Relaxed point defects in HfLi2Te3 (C2/m)

Each is one defect in a periodic cell, named by the atoms that it adds and removes. Nearby atoms may have rearranged, and its site needn't be the most stable one. Unless it was free, the lattice is the bulk crystal's, which may come from another functional.

One interstitial Cu atom (CuHf8Li16Te24), relaxed in r2SCAN+rVV10 with the lattice free:
49
Lattice="5.9848 -6.2054 -6.8911 5.9848 6.2054 -6.8911 8.3504 18.6163 6.8554" pbc="T T T"
Li 10.561 -0.001 -10.456
Li 10.736 4.137 -10.366
Li 14.339 6.204 -10.329
Te 8.42 -0.001 -8.586
Te 12.016 6.204 -8.577
Te 8.339 4.091 -8.529
Hf 9.515 2.049 -6.875
Li 9.606 6.204 -6.854
Hf 13.17 8.261 -6.898
Hf 16.734 14.509 -6.906
Li 13.12 12.409 -6.704
Te 7.171 -2.093 -5.22
Te 7.171 2.09 -5.22
Te 10.812 4.055 -5.239
Te 7.105 6.204 -5.174
Te 10.812 8.353 -5.239
Te 14.373 10.284 -5.241
Te 10.678 12.409 -5.202
Te 14.373 14.534 -5.241
Te 17.945 16.491 -5.245
Li 8.483 3.987 -3.573
Li 8.483 8.421 -3.573
Li 4.751 2.066 -3.474
Li 11.921 6.204 -3.534
Li 11.955 10.33 -3.451
Li 11.955 14.489 -3.451
Li 15.512 16.499 -3.438
Cu 7.128 6.204 -2.523
Te 5.909 4.068 -1.693
Te 9.611 6.204 -1.731
Te 5.909 8.34 -1.693
Te 9.513 10.286 -1.699
Te 13.211 12.409 -1.688
Te 9.513 14.533 -1.699
Te 13.083 16.503 -1.705
Te 13.083 20.726 -1.705
Te 2.354 2.111 -1.638
Li 14.296 18.615 -0.054
Hf 3.53 4.154 0.016
Hf 7.185 10.353 -0.007
Li 10.74 12.409 -0.049
Hf 14.315 14.507 -0.036
Hf 10.749 16.515 -0.015
Hf 14.315 22.722 -0.036
Te 11.96 14.533 1.646
Te 11.84 18.615 1.649
Te 8.307 12.409 1.67
Li 9.547 18.615 3.441
Li 9.527 14.525 3.453
